Relaxed structures: Fm-3m Ba2MgWO6(100) on Pnma YCuS2(100)

3 cells of Ba2MgWO6(100) on 4 of YCuS2(100), with [001] along [010]; the film is strained by +2.9% and −2.7% in the plane and +0.2% along its normal. The learned potential PET-MAD placed the film on the substrate, for up to three pairs of terminations. DFT then relaxed up to 6 Å on each side of the interface, with the rest of the substrate held and the rest of the film rigid, and the same atoms of each slab alone.

The interface (30 Ba, 24 Cu, 15 Mg, 90 O, 48 S, 15 W and 24 Y atoms), relaxed in r2SCAN+rVV10:
246
Lattice="-7.8602 0 0 -3.9301 -12.4583 0 0 0 53.76" pbc="T T F"
S -8.839 -7.745 7.338
S -4.909 -7.745 7.338
S -4.909 -1.516 7.338
S -0.979 -1.516 7.338
Y -6.875 -6.415 8.393
Y -2.944 -6.415 8.393
Y -6.875 -0.186 8.393
Y -2.945 -0.186 8.393
Cu -8.83 -8.601 9.442
Cu -4.9 -8.601 9.442
Cu -4.9 -2.372 9.442
Cu -0.97 -2.372 9.442
S -8.843 -10.948 9.545
S -4.913 -10.948 9.545
S -8.843 -4.719 9.545
S -4.913 -4.719 9.545
Cu -10.807 -10.148 10.669
Cu -6.877 -10.148 10.669
S -6.875 -7.816 10.655
S -2.945 -7.816 10.655
Cu -6.877 -3.919 10.669
Cu -2.947 -3.919 10.669
S -6.875 -1.587 10.655
S -2.945 -1.587 10.655
Y -8.842 -6.251 11.878
Y -4.912 -6.251 11.878
Y -4.912 -0.022 11.878
Y -0.982 -0.022 11.878
S -10.808 -10.967 12.811
S -6.878 -10.967 12.811
S -6.878 -4.738 12.811
S -2.948 -4.738 12.811
S -8.843 -7.852 14.041
S -4.913 -7.852 14.041
S -4.913 -1.623 14.041
S -0.983 -1.623 14.041
Y -10.808 -9.372 14.982
Y -6.878 -9.372 14.982
Y -6.878 -3.143 14.982
Y -2.948 -3.143 14.982
Cu -8.843 -6.995 16.157
Cu -4.913 -6.995 16.157
Cu -4.913 -0.766 16.157
Cu -0.983 -0.766 16.157
S -8.843 -10.888 16.262
S -4.913 -10.888 16.262
S -8.843 -4.659 16.262
S -4.913 -4.659 16.262
S -6.878 -7.799 17.29
S -2.948 -7.799 17.29
S -6.878 -1.57 17.29
S -2.948 -1.57 17.29
Cu -10.808 -11.692 17.393
Cu -6.878 -11.692 17.393
Cu -6.878 -5.463 17.393
Cu -2.948 -5.463 17.393
Y -8.843 -9.316 18.569
Y -4.913 -9.316 18.569
Y -4.913 -3.086 18.569
Y -0.983 -3.086 18.569
S -10.808 -10.835 19.509
S -6.878 -10.835 19.509
S -6.878 -4.606 19.509
S -2.948 -4.606 19.509
S -8.843 -7.721 20.74
S -4.913 -7.721 20.74
S -4.913 -1.491 20.74
S -0.983 -1.491 20.74
Y -6.876 -6.209 21.631
Y -2.95 -6.211 21.641
Y -10.81 -12.411 21.712
Y -6.872 -12.413 21.71
S -4.895 -10.814 22.736
Cu -8.752 -8.604 22.817
S -8.848 -4.659 22.811
S -4.913 -4.661 22.81
S -8.849 -10.891 22.917
Cu -4.965 -8.524 22.853
Cu -4.92 -2.271 22.884
Cu -0.971 -2.267 22.881
Cu -10.827 -9.974 23.694
Cu -6.829 -10.11 23.79
Cu -6.876 -3.772 23.763
Cu -2.954 -3.798 23.777
S -2.942 -1.532 24.03
S -6.878 -7.75 24.09
S -2.952 -7.709 24.141
S -6.891 -1.484 24.123
Y -8.793 -6.109 25.132
Y -4.961 -6.104 25.142
S -10.935 -11.109 25.694
S -6.713 -11.249 25.752
S -6.881 -4.478 25.904
S -2.947 -4.505 25.923
Y -4.827 -0.51 25.982
Y -1.023 -0.834 26.297
O -3.147 -1.476 27.267
O -8.609 -7.065 27.448
O -5.136 -7.008 27.464
O -6.771 -0.931 27.65
W -10.79 -11.208 27.941
O -1.09 -2.785 27.92
O -8.897 -11.486 28.04
Mg -6.868 -3.115 28.03
O -4.814 -11.636 28.123
Mg -6.847 -10.954 28.062
Mg -2.889 -7.136 28.094
W -2.959 -3.242 28.09
O -2.954 -9.362 28.207
W -6.872 -7.098 28.165
O -4.81 -3.167 28.21
O -6.849 -8.979 28.271
O -6.912 -5.273 28.547
O -2.845 -5.095 28.537
O -10.766 -11.419 29.989
O -6.853 -7.239 30.046
O -2.844 -2.883 29.964
Ba -4.931 -0.943 29.957
Ba -8.854 -9.341 30.132
Ba -4.861 -9.333 30.145
Ba -0.905 -0.94 30.08
O -6.865 -11.343 30.177
O -2.922 -7.264 30.184
Ba -8.812 -5.061 30.249
Ba -4.895 -5.079 30.185
O -6.891 -2.968 30.218
Mg -10.778 -11.381 32.108
W -6.858 -11.359 32.129
O -8.759 -11.344 32.135
O -4.947 -11.342 32.125
O -6.856 -9.412 32.137
O -8.874 -7.2 32.119
O -4.83 -7.219 32.121
W -2.924 -7.209 32.137
O -2.934 -5.269 32.143
W -6.843 -3.009 32.14
O -4.933 -3.025 32.112
Mg -2.918 -2.967 32.133
O -2.92 -0.827 32.127
O -2.916 -9.149 32.164
Mg -6.851 -7.223 32.153
O -6.836 -4.962 32.161
O -8.761 -3.034 32.161
O -6.846 -1.079 32.166
O -6.849 -11.344 34.068
O -2.919 -7.191 34.068
O -6.849 -3.038 34.068
O -10.779 -11.344 34.244
Ba -8.815 -9.269 34.157
Ba -4.884 -9.268 34.156
O -6.849 -7.191 34.244
Ba -8.814 -5.115 34.156
Ba -4.885 -5.116 34.157
O -2.919 -3.038 34.244
Ba -4.884 -0.963 34.156
Ba -0.955 -0.963 34.157
O -8.877 -11.354 36.179
W -10.779 -11.345 36.179
Mg -6.849 -11.344 36.18
O -4.821 -11.335 36.18
O -10.786 -9.396 36.181
O -6.844 -9.139 36.181
O -8.751 -7.182 36.18
W -6.849 -7.192 36.179
O -4.947 -7.201 36.179
Mg -2.919 -7.191 36.18
O -6.856 -5.243 36.181
O -2.914 -4.986 36.181
Mg -6.849 -3.038 36.18
O -4.821 -3.03 36.18
W -2.919 -3.039 36.179
O -1.017 -3.048 36.179
O -2.926 -1.091 36.181
O -6.844 -0.833 36.181
O -10.779 -11.344 38.115
O -6.849 -7.191 38.115
O -2.919 -3.038 38.115
Ba -8.814 -9.268 38.203
Ba -4.885 -9.269 38.204
Ba -8.815 -5.116 38.204
Ba -4.884 -5.115 38.203
Ba -4.885 -0.963 38.204
Ba -0.954 -0.963 38.203
O -6.849 -11.344 38.291
O -2.918 -7.191 38.291
O -6.848 -3.038 38.291
O -4.947 -11.354 40.227
Mg -10.779 -11.344 40.227
O -8.751 -11.335 40.227
W -6.849 -11.345 40.227
O -6.856 -9.396 40.228
O -2.914 -9.139 40.228
O -8.877 -7.201 40.227
Mg -6.849 -7.191 40.227
O -4.821 -7.182 40.227
W -2.919 -7.192 40.227
O -2.926 -5.243 40.228
O -6.844 -4.986 40.228
O -8.751 -3.03 40.227
W -6.849 -3.039 40.227
O -4.947 -3.048 40.227
Mg -2.919 -3.038 40.227
O -6.856 -1.091 40.228
O -2.914 -0.833 40.228
O -6.849 -11.346 42.151
Ba -8.815 -9.268 42.24
Ba -4.882 -9.268 42.242
O -2.919 -7.193 42.151
Ba -8.812 -5.115 42.242
Ba -4.885 -5.115 42.24
O -6.849 -3.041 42.151
Ba -4.882 -0.962 42.242
Ba -0.955 -0.962 42.24
O -10.779 -11.345 42.337
O -6.849 -7.192 42.337
O -2.919 -3.039 42.337
O -8.875 -11.351 44.265
W -10.779 -11.345 44.272
O -4.823 -11.343 44.268
O -10.776 -9.405 44.288
O -6.852 -9.133 44.287
O -8.753 -7.19 44.268
W -6.849 -7.192 44.272
O -4.945 -7.198 44.265
O -6.846 -5.252 44.288
O -2.922 -4.98 44.287
O -4.823 -3.037 44.268
W -2.919 -3.039 44.272
O -1.014 -3.045 44.265
O -2.916 -1.099 44.288
O -6.852 -0.828 44.287
Mg -6.848 -11.345 44.372
Mg -2.918 -7.192 44.372
Mg -6.848 -3.039 44.372
O -10.778 -11.345 46.203
Ba -8.81 -9.271 46.231
Ba -4.876 -9.262 46.23
O -6.848 -7.192 46.203
Ba -8.806 -5.109 46.23
Ba -4.88 -5.118 46.231
O -2.918 -3.04 46.203
Ba -4.876 -0.956 46.23
Ba -0.95 -0.965 46.231
O -6.861 -11.354 46.414
O -2.931 -7.202 46.414
O -6.861 -3.049 46.414

The strained slab of Fm-3m Ba2MgWO6(100) alone (30 Ba, 15 Mg, 90 O and 15 W atoms), relaxed in r2SCAN+rVV10:
150
Lattice="-7.8602 0 0 -3.9301 -12.4583 0 0 0 32" pbc="T T F"
O -8.909 -11.346 6.823
O -4.787 -11.345 6.823
O -8.717 -7.192 6.823
O -4.979 -7.194 6.823
O -4.787 -3.04 6.823
O -1.049 -3.042 6.823
Mg -6.848 -11.334 6.881
O -10.778 -9.456 6.903
O -6.848 -9.084 6.906
Mg -2.918 -7.183 6.881
O -6.848 -5.304 6.904
O -2.918 -4.931 6.906
Mg -6.848 -3.031 6.881
O -2.918 -1.151 6.903
O -6.848 -0.778 6.906
W -10.778 -11.344 7.048
W -6.848 -7.192 7.048
W -2.918 -3.039 7.048
Ba -8.815 -9.266 8.829
Ba -4.881 -9.266 8.827
Ba -8.812 -5.113 8.827
Ba -4.885 -5.113 8.827
Ba -4.882 -0.961 8.827
Ba -0.955 -0.96 8.827
O -10.778 -11.344 8.874
O -6.848 -7.192 8.874
O -2.918 -3.039 8.874
O -6.849 -11.343 8.963
O -2.919 -7.191 8.963
O -6.849 -3.038 8.963
O -8.758 -11.342 10.903
W -6.849 -11.342 10.903
O -4.939 -11.344 10.903
O -6.848 -9.402 10.909
O -2.919 -9.131 10.91
O -8.87 -7.191 10.903
O -4.828 -7.19 10.903
W -2.919 -7.189 10.903
O -2.918 -5.249 10.909
O -6.849 -4.978 10.91
O -8.758 -3.037 10.903
W -6.849 -3.037 10.903
O -4.94 -3.039 10.903
O -6.848 -1.097 10.909
O -2.919 -0.826 10.909
Mg -10.779 -11.342 10.962
Mg -6.849 -7.189 10.962
Mg -2.919 -3.036 10.962
O -6.849 -11.342 12.839
O -2.919 -7.189 12.839
O -6.849 -3.036 12.839
Ba -8.815 -9.267 12.927
Ba -4.884 -9.266 12.926
Ba -8.814 -5.113 12.926
Ba -4.885 -5.114 12.927
Ba -4.884 -0.961 12.926
Ba -0.955 -0.961 12.927
O -10.778 -11.342 13.015
O -6.848 -7.189 13.015
O -2.918 -3.036 13.015
O -8.877 -11.352 14.95
W -10.779 -11.343 14.95
O -4.821 -11.333 14.95
O -8.751 -7.18 14.95
W -6.849 -7.19 14.95
O -4.947 -7.199 14.95
O -4.821 -3.027 14.95
W -2.919 -3.037 14.95
O -1.017 -3.046 14.95
Mg -6.849 -11.342 14.95
O -10.786 -9.394 14.951
O -6.844 -9.137 14.951
Mg -2.919 -7.189 14.95
O -6.856 -5.241 14.951
O -2.914 -4.984 14.951
Mg -6.849 -3.036 14.95
O -2.925 -1.089 14.951
O -6.844 -0.831 14.951
O -10.779 -11.342 16.886
O -6.849 -7.189 16.886
O -2.919 -3.036 16.886
Ba -8.814 -9.266 16.974
Ba -4.885 -9.267 16.975
Ba -8.815 -5.114 16.975
Ba -4.884 -5.113 16.974
Ba -4.885 -0.961 16.975
Ba -0.954 -0.961 16.974
O -6.848 -11.342 17.062
O -2.918 -7.189 17.062
O -6.848 -3.036 17.062
O -4.947 -11.352 18.997
Mg -10.779 -11.342 18.997
O -8.751 -11.333 18.997
W -6.849 -11.343 18.997
O -6.855 -9.394 18.998
O -2.914 -9.137 18.998
O -8.877 -7.199 18.997
Mg -6.849 -7.189 18.997
O -4.821 -7.18 18.997
W -2.919 -7.19 18.997
O -2.925 -5.241 18.998
O -6.844 -4.984 18.998
O -8.751 -3.027 18.997
W -6.849 -3.037 18.997
O -4.947 -3.046 18.997
Mg -2.918 -3.036 18.997
O -6.856 -1.089 18.998
O -2.914 -0.831 18.998
O -6.849 -11.344 20.921
O -2.919 -7.191 20.921
O -6.849 -3.038 20.921
Ba -8.815 -9.266 21.01
Ba -4.882 -9.265 21.012
Ba -8.812 -5.113 21.012
Ba -4.885 -5.113 21.01
Ba -4.882 -0.96 21.012
Ba -0.955 -0.96 21.01
O -10.779 -11.343 21.107
O -6.849 -7.19 21.107
O -2.919 -3.037 21.107
W -10.779 -11.343 23.043
O -8.874 -11.349 23.035
O -4.822 -11.341 23.038
O -8.753 -7.188 23.038
W -6.849 -7.19 23.043
O -4.944 -7.196 23.035
O -4.822 -3.035 23.038
W -2.919 -3.037 23.043
O -1.014 -3.043 23.035
Mg -6.848 -11.343 23.143
O -10.776 -9.403 23.058
O -6.852 -9.131 23.058
Mg -2.918 -7.19 23.143
O -6.846 -5.25 23.058
O -2.922 -4.978 23.058
Mg -6.848 -3.037 23.143
O -2.916 -1.097 23.058
O -6.852 -0.826 23.058
O -10.778 -11.343 24.973
Ba -8.81 -9.269 25.001
Ba -4.876 -9.26 25
O -6.848 -7.19 24.973
Ba -8.806 -5.107 25
Ba -4.88 -5.116 25.001
O -2.917 -3.038 24.973
Ba -4.876 -0.954 25
Ba -0.95 -0.963 25.001
O -6.861 -11.352 25.184
O -2.931 -7.2 25.184
O -6.861 -3.047 25.184

The interface (30 Ba, 24 Cu, 15 Mg, 90 O, 48 S, 15 W and 24 Y atoms), relaxed in r2SCAN+rVV10:
246
Lattice="-7.8602 0 0 -3.9301 -12.4583 0 0 0 53.76" pbc="T T F"
S -8.839 -7.745 6.866
S -4.909 -7.745 6.866
S -4.909 -1.516 6.866
S -0.979 -1.516 6.866
Y -6.875 -6.415 7.921
Y -2.944 -6.415 7.921
Y -6.875 -0.186 7.921
Y -2.945 -0.186 7.921
Cu -8.83 -8.601 8.97
Cu -4.9 -8.601 8.97
Cu -4.9 -2.372 8.97
Cu -0.97 -2.372 8.97
S -8.843 -10.948 9.073
S -4.913 -10.948 9.073
S -8.843 -4.719 9.073
S -4.913 -4.719 9.073
Cu -10.807 -10.148 10.197
Cu -6.877 -10.148 10.197
S -6.875 -7.816 10.183
S -2.945 -7.816 10.183
Cu -6.877 -3.919 10.197
Cu -2.947 -3.919 10.197
S -6.875 -1.587 10.183
S -2.945 -1.587 10.183
Y -8.842 -6.251 11.406
Y -4.912 -6.251 11.406
Y -4.912 -0.022 11.406
Y -0.982 -0.022 11.406
S -10.808 -10.967 12.339
S -6.878 -10.967 12.339
S -6.878 -4.738 12.339
S -2.948 -4.738 12.339
S -8.843 -7.852 13.569
S -4.913 -7.852 13.569
S -4.913 -1.623 13.569
S -0.983 -1.623 13.569
Y -10.808 -9.372 14.51
Y -6.878 -9.372 14.51
Y -6.878 -3.143 14.51
Y -2.948 -3.143 14.51
Cu -8.843 -6.995 15.685
Cu -4.913 -6.995 15.685
Cu -4.913 -0.766 15.685
Cu -0.983 -0.766 15.685
S -8.843 -10.888 15.789
S -4.913 -10.888 15.789
S -8.843 -4.659 15.789
S -4.913 -4.659 15.789
S -6.878 -7.799 16.817
S -2.948 -7.799 16.817
S -6.878 -1.57 16.817
S -2.948 -1.57 16.817
Cu -10.808 -11.692 16.921
Cu -6.878 -11.692 16.921
Cu -6.878 -5.463 16.921
Cu -2.948 -5.463 16.921
Y -8.843 -9.316 18.097
Y -4.913 -9.316 18.097
Y -4.913 -3.086 18.097
Y -0.983 -3.086 18.097
S -10.808 -10.835 19.037
S -6.878 -10.835 19.037
S -6.878 -4.606 19.037
S -2.948 -4.606 19.037
S -8.843 -7.721 20.268
S -4.913 -7.721 20.268
S -4.913 -1.491 20.268
S -0.983 -1.491 20.268
Y -10.784 -12.428 21.223
Y -6.901 -12.428 21.223
Y -6.878 -6.21 21.181
Y -2.947 -6.21 21.181
S -8.842 -10.91 22.428
S -4.912 -10.83 22.374
Cu -8.843 -8.594 22.371
Cu -4.913 -8.504 22.413
S -8.843 -4.613 22.393
S -4.913 -4.615 22.414
Cu -4.912 -2.25 22.44
Cu -0.982 -2.256 22.43
Cu -10.761 -10.106 23.505
Cu -6.924 -10.106 23.505
S -6.88 -7.746 23.534
S -2.945 -7.746 23.534
Cu -6.879 -3.829 23.591
Cu -2.948 -3.829 23.591
S -6.893 -1.511 23.595
S -2.931 -1.511 23.595
Y -4.912 -12.197 24.634
Y -8.843 -6.076 24.577
Y -4.912 -6.094 24.618
Y -4.911 -0.161 25.254
S -10.824 -10.84 25.658
S -6.86 -10.84 25.658
S -6.882 -4.736 25.701
S -2.943 -4.736 25.701
O -4.909 -1.006 27.048
Ba -6.911 -1.989 28.495
Ba -2.906 -1.989 28.495
O -4.909 -12.219 28.643
Ba -10.935 -9.847 28.622
Ba -6.741 -9.847 28.622
O -4.908 -7.983 28.556
O -8.839 -3.866 28.628
O -8.838 -7.948 28.731
Ba -6.897 -5.849 28.72
Ba -2.92 -5.849 28.72
O -4.908 -3.906 28.794
W -4.908 -12.186 30.519
O -10.827 -12.148 30.486
O -6.849 -12.147 30.485
O -4.908 -10.224 30.586
O -8.838 -9.973 30.552
Mg -4.908 -7.915 30.618
Mg -8.838 -3.821 30.631
O -4.908 -1.863 30.592
O -0.978 -1.636 30.649
W -8.838 -8.002 30.658
O -6.931 -7.996 30.682
O -2.884 -7.995 30.682
O -8.838 -6.074 30.701
O -4.908 -5.77 30.719
O -6.812 -3.829 30.718
W -4.908 -3.814 30.687
O -3.004 -3.831 30.719
Mg -8.838 -12.16 30.784
O -4.908 -12.142 32.508
O -8.838 -8.059 32.588
O -4.908 -3.792 32.624
Ba -10.837 -10.079 32.656
Ba -6.838 -10.079 32.654
Ba -6.873 -5.912 32.701
Ba -2.943 -5.912 32.7
Ba -6.899 -1.759 32.672
Ba -2.917 -1.759 32.672
O -8.838 -12.144 32.766
O -4.908 -7.999 32.773
O -8.838 -3.836 32.779
O -6.936 -12.156 34.702
O -10.74 -12.137 34.702
W -8.838 -12.147 34.702
Mg -4.908 -12.146 34.702
O -8.845 -10.198 34.703
O -4.903 -9.941 34.703
Mg -8.838 -7.993 34.702
O -6.81 -7.984 34.702
W -4.908 -7.994 34.702
O -3.006 -8.003 34.702
O -4.915 -6.045 34.703
O -8.833 -5.788 34.703
O -6.936 -3.85 34.702
W -8.838 -3.841 34.702
Mg -4.908 -3.841 34.702
O -2.88 -3.832 34.702
O -0.984 -1.893 34.703
O -4.903 -1.635 34.703
O -8.838 -12.146 36.638
O -4.908 -7.993 36.638
O -8.838 -3.84 36.638
Ba -10.804 -10.071 36.726
Ba -6.873 -10.07 36.725
Ba -6.874 -5.918 36.726
Ba -2.943 -5.918 36.725
Ba -6.873 -1.765 36.725
Ba -2.944 -1.765 36.726
O -4.907 -12.146 36.813
O -8.838 -7.993 36.813
O -4.907 -3.84 36.813
O -10.866 -12.156 38.749
Mg -8.838 -12.146 38.749
O -6.81 -12.137 38.749
W -4.908 -12.147 38.749
W -8.838 -7.994 38.749
O -6.936 -8.003 38.749
Mg -4.908 -7.993 38.749
O -2.88 -7.984 38.749
O -3.006 -3.85 38.749
Mg -8.838 -3.841 38.749
O -6.81 -3.832 38.749
W -4.908 -3.841 38.749
O -4.915 -10.198 38.75
O -8.833 -9.941 38.75
O -8.845 -6.045 38.75
O -4.903 -5.788 38.75
O -4.915 -1.893 38.75
O -0.973 -1.635 38.75
O -4.908 -12.146 40.685
O -8.838 -7.993 40.685
O -4.908 -3.84 40.685
Ba -10.803 -10.07 40.772
Ba -6.874 -10.071 40.773
Ba -6.873 -5.918 40.772
Ba -2.944 -5.918 40.773
Ba -6.874 -1.765 40.773
Ba -2.943 -1.765 40.772
O -8.838 -12.146 40.861
O -4.907 -7.993 40.861
O -8.838 -3.84 40.861
Mg -4.908 -12.146 42.741
Mg -8.838 -7.993 42.741
Mg -4.908 -3.84 42.741
O -6.93 -12.151 42.795
O -10.746 -12.146 42.794
W -8.838 -12.147 42.798
O -8.837 -10.207 42.791
O -4.91 -9.935 42.789
O -6.816 -7.993 42.794
W -4.908 -7.994 42.798
O -3 -7.998 42.795
O -4.907 -6.055 42.791
O -8.841 -5.782 42.789
W -8.838 -3.841 42.798
O -6.93 -3.846 42.795
O -2.886 -3.84 42.794
O -0.977 -1.902 42.791
O -4.91 -1.63 42.789
O -8.839 -12.149 44.736
O -4.909 -7.996 44.736
O -8.839 -3.843 44.736
O -4.905 -12.148 44.824
O -8.836 -7.995 44.824
O -4.906 -3.842 44.824
Ba -10.801 -10.071 44.873
Ba -6.869 -10.072 44.873
Ba -6.871 -5.918 44.873
Ba -2.939 -5.919 44.873
Ba -6.869 -1.767 44.873
Ba -2.941 -1.765 44.873
W -4.905 -12.148 46.654
W -8.835 -7.995 46.654
W -4.905 -3.843 46.654
Mg -8.835 -12.148 46.818
O -4.905 -10.257 46.793
O -8.837 -9.887 46.789
Mg -4.905 -7.995 46.818
O -8.835 -6.104 46.793
O -4.907 -5.734 46.789
Mg -8.835 -3.842 46.818
O -4.905 -1.952 46.793
O -0.977 -1.582 46.789
O -10.898 -12.149 46.881
O -6.774 -12.147 46.878
O -6.968 -7.996 46.881
O -2.844 -7.994 46.878
O -6.774 -3.841 46.878
O -3.038 -3.843 46.881

The strained slab of Fm-3m Ba2MgWO6(100) alone (30 Ba, 15 Mg, 90 O and 15 W atoms), relaxed in r2SCAN+rVV10:
150
Lattice="-7.8602 0 0 -3.9301 -12.4583 0 0 0 32" pbc="T T F"
O -8.84 -12.266 6.823
O -4.91 -8.112 6.823
O -8.84 -3.961 6.823
O -4.906 -12.122 7.025
Ba -10.835 -10.018 7
Ba -6.839 -10.016 7
O -8.836 -7.97 7.025
Ba -6.904 -5.866 7
Ba -2.91 -5.864 6.999
O -4.906 -3.817 7.025
Ba -6.84 -1.71 6.999
Ba -2.975 -1.712 7
Mg -8.838 -12.13 8.86
O -8.837 -9.933 8.925
Mg -4.908 -7.977 8.86
O -4.907 -5.78 8.925
Mg -8.838 -3.825 8.86
O -0.977 -1.627 8.925
O -10.863 -12.141 8.966
O -6.812 -12.141 8.964
W -4.908 -12.14 8.957
O -4.907 -10.204 8.969
W -8.838 -7.987 8.957
O -6.933 -7.988 8.966
O -2.882 -7.988 8.964
O -8.838 -6.052 8.969
O -6.812 -3.835 8.965
W -4.908 -3.835 8.956
O -3.003 -3.835 8.966
O -4.907 -1.899 8.969
O -4.908 -12.157 10.893
O -8.838 -8.004 10.893
O -4.908 -3.851 10.893
Ba -10.802 -10.066 10.998
Ba -6.874 -10.067 10.997
Ba -6.872 -5.914 10.998
Ba -2.944 -5.913 10.997
Ba -6.874 -1.761 10.997
Ba -2.942 -1.762 10.997
O -8.837 -12.139 11.077
O -4.907 -7.986 11.077
O -8.837 -3.833 11.077
O -6.936 -12.153 13.004
O -10.739 -12.134 13.004
W -8.838 -12.144 13.004
Mg -4.907 -12.143 13.004
O -8.844 -10.195 13.005
O -4.902 -9.938 13.005
Mg -8.837 -7.99 13.004
O -6.809 -7.981 13.004
W -4.907 -7.991 13.004
O -3.006 -8 13.004
O -4.914 -6.042 13.005
O -8.832 -5.785 13.005
W -8.838 -3.838 13.004
O -6.936 -3.847 13.004
Mg -4.907 -3.838 13.004
O -2.879 -3.829 13.004
O -0.984 -1.89 13.005
O -4.902 -1.632 13.005
O -8.837 -12.143 14.94
O -4.907 -7.99 14.94
O -8.837 -3.837 14.94
Ba -10.804 -10.068 15.028
Ba -6.872 -10.067 15.028
Ba -6.873 -5.915 15.028
Ba -2.942 -5.915 15.028
Ba -6.872 -1.762 15.028
Ba -2.943 -1.762 15.028
O -4.907 -12.143 15.116
O -8.837 -7.99 15.116
O -4.907 -3.837 15.116
O -10.866 -12.153 17.051
Mg -8.837 -12.143 17.052
O -6.809 -12.134 17.051
W -4.907 -12.144 17.051
O -4.914 -10.195 17.052
O -8.832 -9.938 17.052
W -8.838 -7.991 17.051
O -6.936 -8 17.051
Mg -4.907 -7.99 17.052
O -2.879 -7.981 17.051
O -8.844 -6.042 17.052
O -4.902 -5.785 17.052
Mg -8.837 -3.838 17.052
O -6.809 -3.829 17.051
W -4.907 -3.838 17.051
O -3.006 -3.847 17.051
O -4.914 -1.89 17.052
O -0.972 -1.632 17.052
O -4.907 -12.143 18.987
O -8.837 -7.99 18.987
O -4.907 -3.837 18.987
Ba -10.802 -10.067 19.075
Ba -6.873 -10.068 19.076
Ba -6.872 -5.915 19.075
Ba -2.943 -5.915 19.076
Ba -6.873 -1.762 19.076
Ba -2.942 -1.762 19.075
O -8.837 -12.143 19.163
O -4.907 -7.99 19.163
O -8.837 -3.837 19.163
Mg -4.907 -12.143 21.043
Mg -8.837 -7.99 21.043
Mg -4.907 -3.837 21.043
O -10.746 -12.143 21.096
W -8.838 -12.144 21.1
O -6.929 -12.148 21.097
O -8.836 -10.204 21.094
O -4.91 -9.932 21.091
O -6.816 -7.99 21.096
W -4.908 -7.991 21.1
O -2.999 -7.995 21.097
O -4.906 -6.052 21.094
O -8.84 -5.779 21.091
W -8.838 -3.838 21.1
O -6.929 -3.843 21.097
O -2.885 -3.837 21.096
O -0.976 -1.899 21.094
O -4.91 -1.627 21.091
O -8.838 -12.146 23.038
O -4.908 -7.993 23.038
O -8.838 -3.84 23.038
O -4.905 -12.145 23.126
O -8.835 -7.992 23.126
O -4.905 -3.839 23.126
Ba -10.801 -10.068 23.175
Ba -6.869 -10.069 23.176
Ba -6.871 -5.915 23.175
Ba -2.939 -5.916 23.176
Ba -6.869 -1.764 23.176
Ba -2.941 -1.762 23.175
W -4.905 -12.145 24.956
W -8.835 -7.992 24.956
W -4.905 -3.84 24.956
Mg -8.835 -12.145 25.12
O -4.905 -10.254 25.095
O -8.836 -9.884 25.091
Mg -4.905 -7.992 25.12
O -8.835 -6.101 25.095
O -4.907 -5.731 25.091
Mg -8.835 -3.84 25.12
O -4.905 -1.949 25.095
O -0.976 -1.579 25.091
O -10.898 -12.146 25.184
O -6.774 -12.144 25.18
O -6.967 -7.993 25.184
O -2.844 -7.991 25.18
O -6.774 -3.838 25.18
O -3.037 -3.84 25.184
